Relaxed structures: Fm-3m NaBr(100) on R-3m KHoS2(10-14)

2 cells of NaBr(100) on 1 of KHoS2(10-14), with [011] along [1-210]; the film is strained by +3.4% and −4.0% in the plane and +0.3% along its normal. The learned potential PET-MAD placed the film on the substrate, for up to three pairs of terminations. DFT then relaxed up to 6 Å on each side of the interface, with the rest of the substrate held and the rest of the film rigid, and the same atoms of each slab alone.

The interface (14 Br, 7 Ho, 7 K, 14 Na and 14 S atoms), relaxed in r2SCAN+rVV10:
56
Lattice="3.9996 0 0 0 8.6145 0 0 0 51.84" pbc="T T F"
K 0.006 6.004 6.662
S 2.002 8.479 6.658
Ho 0 1.606 7.045
S 2.002 3.525 7.012
S 0.001 1.724 9.692
Ho 1.999 3.644 9.762
K 2.002 7.886 9.764
S 0 5.494 9.941
S 2 3.63 12.541
K 0 1.187 12.725
Ho 0 5.494 12.725
S 2 7.358 12.909
S 0 5.487 15.465
K 2 3.044 15.649
Ho 2 7.351 15.649
S 0 0.601 15.833
S 2 7.344 18.389
Ho 0 0.593 18.573
K 0 4.901 18.573
S 2 2.458 18.757
S 0 0.592 21.31
Ho 2 2.443 21.516
K 2 6.765 21.482
S 0 4.309 21.653
S 2 2.5 24.285
Ho 0 4.41 24.338
K 0.001 0.028 24.386
S 2 6.19 24.541
Na 2 2.122 27.269
Br 0 4.255 27.325
Na 2 6.487 27.32
Br 0 0.023 27.511
Br 1.999 2.177 30.324
Br 1.999 6.44 30.317
Na 3.998 0.009 30.378
Na 3.999 4.301 30.354
Br 0 0.001 33.293
Na 2 2.155 33.293
Br 0 4.308 33.293
Na 2 6.462 33.293
Na 0 0.001 36.246
Br 2 2.155 36.246
Na 0 4.308 36.246
Br 2 6.462 36.246
Br 0 0.001 39.199
Na 2 2.155 39.199
Br 0 4.308 39.199
Na 2 6.462 39.199
Br 2.002 2.152 42.132
Br 2.002 6.46 42.132
Na 0.01 0.004 42.172
Na 0.01 4.311 42.172
Na 2.006 2.153 45.032
Na 2.006 6.46 45.032
Br 0.004 4.304 45.165
Br 0.004 8.612 45.165

The strained slab of Fm-3m NaBr(100) alone (14 Br and 14 Na atoms), relaxed in r2SCAN+rVV10:
28
Lattice="3.9996 0 0 0 8.6145 0 0 0 32" pbc="T T F"
Br 0.018 4.305 7.092
Br 0.012 8.609 7.08
Na 2.024 2.145 7.224
Na 2.017 6.461 7.218
Br 2.002 2.153 10.114
Na 0.011 4.311 10.069
Br 2.016 6.465 10.114
Na 0.013 8.613 10.072
Br 0.002 0.006 13.049
Na 2.002 2.16 13.049
Br 0.002 4.313 13.049
Na 2.002 6.467 13.049
Na 0.002 0.006 16.001
Br 2.002 2.16 16.001
Na 0.002 4.313 16.001
Br 2.002 6.467 16.001
Br 0.002 0.006 18.954
Na 2.002 2.16 18.954
Br 0.002 4.313 18.954
Na 2.002 6.467 18.954
Na 0.013 0.009 21.927
Br 2.004 2.157 21.888
Na 0.013 4.316 21.927
Br 2.004 6.465 21.888
Na 2.008 2.158 24.787
Na 2.008 6.465 24.787
Br 0.006 0.002 24.92
Br 0.006 4.309 24.92
